Relaxed structures from a DFT study of an O vacancy holding one H in amorphous Ga-Zn oxide (Ga:Zn = 2:1)

They can include metastable forms and reference structures, such as a clean host or a free molecule. Learned potentials proposed many of the starting structures, and made any amorphous part.

A periodic cell (Ga48HO95Zn24, charge +1), relaxed in HSE06:
168
Lattice="12.9388 0 0 0 12.9388 0 0 0 12.9388" pbc="T T T"
O 7.556 1.324 0.129
Zn 0.568 2.903 0.073
O 1.277 8.753 0.142
Ga 5.496 4.546 0.246
O 3.857 5.418 0.164
O 4.32 8.315 0.329
O 8.873 4.857 0.52
Zn 3.814 12.73 0.453
Ga 9.132 0.77 0.796
O 6.985 9.357 0.89
Ga 5.214 9.816 0.878
Zn 10.252 3.621 1.024
O 11.753 10.075 1.05
O 6.131 5.982 1.202
Ga 9.959 6.207 1.225
O 5.339 3.042 1.264
Ga 0.997 7.339 1.278
O 1.923 12.426 1.344
Ga 4.402 6.833 1.414
Ga 6.302 1.516 1.467
O 10.376 1.872 1.646
Ga 10.596 11.489 1.635
O 5.041 0.253 1.798
O 9.725 7.877 1.773
O 0.425 2.549 1.958
O 2.574 7.078 2.175
O 8.948 12.495 2.171
O 12.128 12.486 2.196
Zn 8.25 9.023 2.288
Ga 12 1.371 2.384
O 10.681 4.961 2.399
O 12.492 7.433 2.361
Ga 11.247 8.813 2.376
O 4.828 9.934 2.643
O 2.94 4.154 2.831
O 9.843 10.211 2.768
Ga 0.894 11.873 2.778
Zn 6.607 5.547 3.036
Zn 4.518 3.231 3.119
O 7.188 1.463 3.175
Ga 1.24 3.58 3.245
O 1.222 10.063 3.193
O 4.793 6.59 3.316
Zn 3.113 10.047 3.348
Ga 2.687 5.864 3.569
Ga 7.854 12.698 3.618
O 8.289 6.153 3.733
Zn 4.738 12.846 3.702
O 0.885 5.278 3.779
Ga 9.656 4.964 3.941
O 6.024 4.03 4.038
O 7.44 9.024 4.034
O 11.841 1.634 4.187
Zn 12.458 6.541 4.212
Ga 5.913 9.996 4.168
O 6.411 11.771 4.213
O 11.596 9.126 4.252
Zn 9.996 1.754 4.439
O 3.407 11.658 4.367
O 0.939 12.65 4.443
O 4.732 1.705 4.566
Ga 6.541 2.442 4.683
O 9.137 3.37 4.665
Ga 0.412 9.312 4.728
Zn 9.979 10.046 4.676
O 1.428 2.753 4.877
O 9.006 0.226 4.983
O 10.867 5.82 5.067
Ga 4.788 7.164 5.06
Zn 7.825 7.468 5.091
O 4.689 9.021 5.237
Ga 0.407 1.24 5.26
O 3.181 6.269 5.338
O 0.755 7.629 5.384
Ga 2.244 11.767 5.782
O 6.245 6.764 6.067
O 0.939 10.444 6.067
Zn 3.709 1.697 6.212
O 9.074 10.642 6.162
O 7.155 2.224 6.392
O 9.232 7.914 6.491
O 1.997 0.543 6.644
Zn 8.816 3.272 6.644
Ga 1.173 3.589 6.562
Ga 9.942 6.217 6.552
Ga 1.901 6.685 6.622
Ga 9.057 12.409 6.642
O 12.779 2.233 6.813
O 8.434 5.143 6.81
O 2.91 3.251 7.08
O 0.605 5.282 7.067
Zn 4.14 9.299 7.14
O 3.491 11.095 7.12
O 10.706 12.721 7.37
Ga 6.789 5.709 7.469
Ga 9.174 9.423 7.544
O 4.842 0.855 7.648
O 2.447 8.196 7.631
Zn 0.915 9.341 7.639
O 7.603 12.626 7.772
Ga 6.621 1.298 7.884
Ga 11.423 1.47 7.888
O 9.883 2.434 7.994
O 10.714 5.691 8.121
O 5.673 4.466 8.216
O 2.984 5.798 8.189
Ga 1.468 0.761 8.439
Ga 3.824 4.204 8.357
O 12.77 7.773 8.416
O 10.661 10.017 8.447
Ga 4.115 12.265 8.358
Ga 12.503 5.984 8.504
O 4.873 8.17 8.551
O 7.713 9.775 8.576
O 12.672 0.318 8.747
Ga 11.642 11.658 8.736
O 7.592 6.659 8.87
Ga 3.349 7.342 9.123
O 0.15 10.414 9.071
Ga 7.231 11.438 9.179
Ga 9.32 6.188 9.328
Zn 6.623 8.281 9.275
O 1.501 2.308 9.444
O 2.604 12.589 9.372
Ga 11.75 8.882 9.457
O 5.375 11.465 9.466
O 6.994 1.959 9.553
Zn 12.72 3.141 9.841
Zn 10.168 3.08 9.858
O 10.232 7.676 9.867
O 4.045 3.328 10.022
Zn 6.031 3.551 9.997
Zn 1.717 10.99 10.132
O 12.808 5.251 10.169
O 9.193 4.731 10.429
O 10.952 12.074 10.405
O 3.162 9.724 10.509
O 7.916 12.111 10.701
Ga 2.727 2.338 10.844
O 2.806 6.856 10.826
Ga 4.825 10.395 10.9
Zn 7.948 1.09 10.997
O 6.226 9.182 10.988
O 11.852 8.986 11.302
Zn 9.486 11.226 11.336
O 9.819 1.767 11.4
Ga 11.188 0.531 11.549
O 6.498 4.443 11.649
Ga 10.181 8.049 11.682
H 11.38 3.416 11.84
O 1.863 3.663 11.837
O 0.745 11.348 11.814
Ga 8.118 5.275 11.856
Ga 12.334 5.648 11.888
O 8.317 7.118 11.856
Ga 2.451 5.421 11.955
Zn 2.854 8.482 11.983
O 2.739 0.901 12.056
O 9.177 9.534 12.065
Ga 7.506 8.745 12.203
O 12.742 1.134 12.367
Ga 12.874 9.869 12.545
O 11.772 3.922 12.576
O 10.997 6.643 12.61
O 4.683 11.114 12.613
Ga 1.207 12.9 12.638
O 0.898 5.964 12.901
O 10.244 12.428 12.923

A periodic cell (Ga48HO95Zn24, charge +1), relaxed in r2SCAN:
168
Lattice="12.9388 0 0 0 12.9388 0 0 0 12.9388" pbc="T T T"
Zn 0.532 2.972 0.085
O 1.332 8.82 0.122
O 7.526 1.268 0.188
O 3.895 5.393 0.156
Ga 5.503 4.465 0.255
O 4.362 8.292 0.253
O 9.033 4.746 0.526
Zn 3.803 12.705 0.492
Ga 9.154 0.895 0.902
O 6.962 9.388 0.874
Ga 5.183 9.821 0.864
O 11.779 10.141 1.035
O 6.213 5.936 1.135
Ga 1.043 7.387 1.239
O 10.482 2.098 1.343
O 5.322 3.022 1.338
Ga 10.145 6.057 1.283
O 1.918 12.399 1.304
Ga 4.468 6.83 1.371
Ga 6.254 1.492 1.548
Ga 10.598 11.547 1.628
O 9.751 7.792 1.68
O 5.083 0.136 1.816
O 0.521 2.526 1.924
O 2.631 7.11 2.128
O 12.111 12.596 2.136
Zn 8.244 8.886 2.197
Ga 11.942 1.513 2.301
O 12.524 7.49 2.299
Ga 11.213 8.823 2.294
O 9.144 12.715 2.357
O 10.924 5.043 2.558
O 4.796 9.879 2.635
O 9.74 10.215 2.612
Ga 0.832 11.891 2.719
O 3.059 4.173 2.841
Zn 6.633 5.539 3.001
O 1.164 10.077 3.141
O 7.181 1.501 3.214
Ga 1.345 3.573 3.191
Zn 4.575 3.165 3.328
O 4.89 6.627 3.265
Zn 3.057 10.054 3.291
Ga 2.699 5.885 3.512
O 0.917 5.272 3.677
O 8.327 6.137 3.69
Ga 7.852 12.753 3.673
Zn 4.705 12.837 3.752
Ga 9.688 4.921 3.909
Zn 12.342 6.386 4.017
O 7.515 9.029 4.001
O 11.854 1.709 4.135
O 6.1 4.068 4.123
Ga 5.937 9.981 4.128
O 11.474 9.157 4.165
O 6.433 11.755 4.193
O 3.429 11.566 4.415
O 0.951 12.654 4.388
O 4.534 1.645 4.501
O 9.017 3.293 4.511
Zn 9.748 9.968 4.529
Zn 10.064 1.749 4.563
Ga 0.303 9.277 4.648
Ga 7.189 2.762 4.68
O 1.458 2.777 4.851
Ga 4.813 7.172 5.026
O 8.95 0.31 5.079
O 10.874 5.693 5.138
Zn 7.827 7.43 5.051
Ga 0.443 1.251 5.2
O 0.671 7.579 5.242
O 4.752 9.022 5.246
O 3.186 6.3 5.28
Ga 2.181 11.725 5.753
O 0.85 10.411 5.998
Zn 3.652 1.693 6.138
O 6.256 6.769 6.055
O 9.063 10.62 6.125
O 7.286 2.24 6.497
Ga 1.16 3.615 6.524
Ga 9.883 6.173 6.549
Ga 1.827 6.725 6.488
O 9.214 7.889 6.469
O 1.914 0.505 6.631
O 8.376 5.081 6.649
Ga 9.036 12.362 6.655
O 12.787 2.232 6.761
O 0.562 5.31 6.977
O 2.841 3.168 7.144
Zn 4.116 9.289 7.106
O 3.337 11.033 7.178
Zn 8.69 3.32 7.343
Ga 6.786 5.679 7.434
O 10.698 12.733 7.351
O 4.798 0.795 7.542
Ga 9.165 9.403 7.516
O 2.388 8.173 7.571
Zn 0.878 9.374 7.603
Ga 11.485 1.428 7.817
O 7.613 12.593 7.812
Ga 6.552 1.224 7.868
O 2.94 5.748 8.147
O 5.65 4.449 8.185
O 10.63 5.694 8.154
O 10.28 2.646 8.268
Ga 3.81 4.176 8.345
O 12.651 7.849 8.3
Ga 4.059 12.248 8.324
Ga 1.439 0.807 8.425
Ga 12.44 6.048 8.368
O 4.847 8.146 8.504
O 7.673 9.728 8.525
O 10.582 10.078 8.499
O 12.643 0.382 8.827
Ga 11.61 11.692 8.769
O 7.598 6.604 8.86
H 8.023 3.625 8.957
Ga 3.32 7.298 9.044
O 0.118 10.458 9.051
Zn 6.6 8.229 9.235
Ga 7.199 11.373 9.182
Ga 9.317 6.217 9.436
O 5.337 11.456 9.421
O 2.594 12.669 9.385
O 1.457 2.312 9.518
Ga 11.695 8.911 9.461
O 6.729 1.697 9.665
Zn 9.334 3.08 9.925
Zn 6.12 3.536 9.937
O 10.197 7.736 9.918
O 4.091 3.295 10.007
O 12.856 5.41 10.042
Zn 1.705 11.027 10.09
Zn 0.284 3.539 10.333
O 10.861 12.18 10.396
O 3.128 9.745 10.458
O 9.347 4.896 10.706
Ga 2.818 2.278 10.838
O 2.845 6.865 10.784
O 7.832 11.992 10.761
O 6.223 9.205 10.922
Ga 4.797 10.397 10.865
Zn 7.587 0.9 11.178
O 11.865 9.003 11.31
O 9.811 1.911 11.432
Zn 9.489 11.24 11.357
Ga 11.148 0.583 11.597
O 6.555 4.368 11.668
O 1.886 3.685 11.752
Ga 12.363 5.699 11.825
Ga 10.185 8.06 11.763
O 0.717 11.395 11.757
Ga 2.508 5.452 11.934
O 8.285 7.182 11.889
Zn 2.869 8.493 11.93
O 12.036 3.873 12.036
Ga 8.07 5.369 12.026
O 2.776 0.906 12.084
O 9.194 9.569 12.116
Ga 7.491 8.824 12.17
O 12.753 1.167 12.304
Ga 12.901 9.908 12.53
O 11.052 6.643 12.622
O 4.654 11.108 12.585
Ga 1.203 12.927 12.612
Zn 10.283 3.413 12.792
O 0.951 6.023 12.838
O 10.164 12.495 12.93

A periodic cell (Ga48HO95Zn24, charge +1), relaxed in HSE06:
168
Lattice="12.9388 0 0 0 12.9388 0 0 0 12.9388" pbc="T T T"
Zn 0.538 2.97 0.088
O 3.899 5.392 0.142
O 1.319 8.802 0.11
O 7.524 1.255 0.191
Ga 5.51 4.474 0.256
O 4.358 8.295 0.264
O 9.042 4.756 0.502
Zn 3.808 12.705 0.493
Ga 9.151 0.879 0.902
O 6.968 9.378 0.865
Ga 5.195 9.815 0.865
O 11.777 10.139 1.033
O 6.193 5.938 1.151
Ga 1.04 7.376 1.233
O 5.341 3.03 1.334
Ga 10.141 6.067 1.27
O 1.917 12.409 1.31
O 10.474 2.077 1.358
Ga 4.46 6.825 1.367
Ga 6.26 1.499 1.552
Ga 10.604 11.545 1.634
O 9.757 7.794 1.689
O 5.08 0.157 1.815
O 0.51 2.537 1.933
O 2.626 7.09 2.113
O 12.113 12.592 2.145
Zn 8.253 8.901 2.198
Ga 11.945 1.507 2.304
O 12.528 7.491 2.295
Ga 11.22 8.822 2.29
O 9.124 12.697 2.348
O 10.899 5.041 2.539
O 4.805 9.89 2.632
O 9.757 10.218 2.622
Ga 0.839 11.899 2.728
O 3.054 4.165 2.852
Zn 6.619 5.537 3.013
O 1.173 10.089 3.147
O 7.181 1.503 3.221
Ga 1.34 3.581 3.197
Zn 4.573 3.157 3.332
O 4.862 6.62 3.271
Zn 3.069 10.066 3.3
Ga 2.711 5.882 3.508
O 0.925 5.281 3.67
O 8.313 6.134 3.7
Ga 7.847 12.755 3.675
Zn 4.707 12.84 3.753
Ga 9.682 4.931 3.898
Zn 12.355 6.396 4.025
O 7.505 9.027 3.995
O 11.845 1.692 4.135
O 6.097 4.058 4.127
Ga 5.939 9.981 4.126
O 11.495 9.158 4.157
O 6.434 11.752 4.192
O 3.418 11.577 4.418
O 0.944 12.66 4.395
O 4.509 1.641 4.503
O 9.017 3.303 4.5
Zn 9.788 9.977 4.538
Zn 10.053 1.755 4.552
Ga 0.316 9.283 4.644
Ga 7.198 2.77 4.683
O 1.432 2.79 4.855
Ga 4.807 7.172 5.028
O 8.955 0.302 5.073
O 10.866 5.705 5.122
Zn 7.82 7.439 5.053
Ga 0.436 1.258 5.196
O 4.758 9.019 5.244
O 3.177 6.311 5.277
O 0.671 7.59 5.252
Ga 2.179 11.731 5.758
O 0.859 10.41 5.996
O 6.248 6.76 6.051
O 9.084 10.623 6.127
Zn 3.652 1.687 6.152
O 7.292 2.236 6.496
Ga 1.156 3.611 6.532
Ga 9.882 6.176 6.538
Ga 1.826 6.725 6.487
O 9.215 7.891 6.47
O 1.912 0.506 6.637
O 8.38 5.085 6.659
Ga 9.036 12.363 6.652
O 12.786 2.225 6.762
O 0.57 5.308 6.989
O 2.837 3.172 7.144
Zn 4.107 9.29 7.103
O 3.346 11.041 7.173
Zn 8.683 3.323 7.36
Ga 6.787 5.68 7.431
O 10.686 12.735 7.368
O 4.805 0.788 7.546
Ga 9.168 9.406 7.513
O 2.381 8.164 7.577
Zn 0.869 9.368 7.599
Ga 11.484 1.423 7.815
O 7.611 12.593 7.804
Ga 6.554 1.223 7.867
O 2.949 5.743 8.143
O 10.633 5.711 8.139
O 5.651 4.453 8.184
O 10.292 2.647 8.263
Ga 3.815 4.174 8.339
O 12.65 7.848 8.31
Ga 4.059 12.247 8.326
Ga 1.435 0.8 8.428
Ga 12.438 6.051 8.369
O 4.835 8.149 8.506
O 7.673 9.733 8.511
O 10.583 10.076 8.498
O 12.64 0.376 8.816
O 7.597 6.612 8.85
Ga 11.606 11.692 8.779
H 8.024 3.612 8.973
Ga 3.32 7.288 9.039
O 0.115 10.459 9.049
Zn 6.592 8.237 9.226
Ga 7.194 11.372 9.168
Ga 9.315 6.225 9.417
O 5.338 11.459 9.424
O 2.591 12.663 9.377
O 1.45 2.3 9.524
Ga 11.695 8.914 9.46
O 6.717 1.695 9.663
Zn 9.377 3.077 9.933
Zn 6.11 3.536 9.941
O 10.198 7.736 9.91
O 4.082 3.288 9.997
O 12.84 5.407 10.04
Zn 1.702 11.027 10.099
Zn 0.292 3.545 10.339
O 10.874 12.181 10.41
O 3.137 9.764 10.481
O 9.345 4.904 10.679
O 7.832 11.987 10.744
Ga 2.813 2.278 10.835
O 2.846 6.861 10.778
O 6.225 9.205 10.922
Ga 4.806 10.403 10.873
Zn 7.529 0.874 11.185
O 11.859 9.008 11.304
O 9.839 1.916 11.447
Zn 9.485 11.247 11.362
Ga 11.153 0.581 11.612
O 1.89 3.686 11.748
O 6.556 4.379 11.669
Ga 10.184 8.059 11.747
Ga 12.361 5.695 11.825
O 0.725 11.387 11.773
Ga 2.508 5.454 11.932
O 8.286 7.178 11.884
Zn 2.871 8.491 11.929
O 12.043 3.875 12.048
Ga 8.084 5.365 12.001
O 2.775 0.905 12.077
O 9.191 9.562 12.096
Ga 7.494 8.817 12.163
O 12.758 1.157 12.315
Ga 12.896 9.901 12.529
O 11.052 6.648 12.612
O 4.676 11.11 12.593
Ga 1.208 12.924 12.616
Zn 10.295 3.401 12.819
O 0.95 6.02 12.828
O 10.167 12.489 12.937
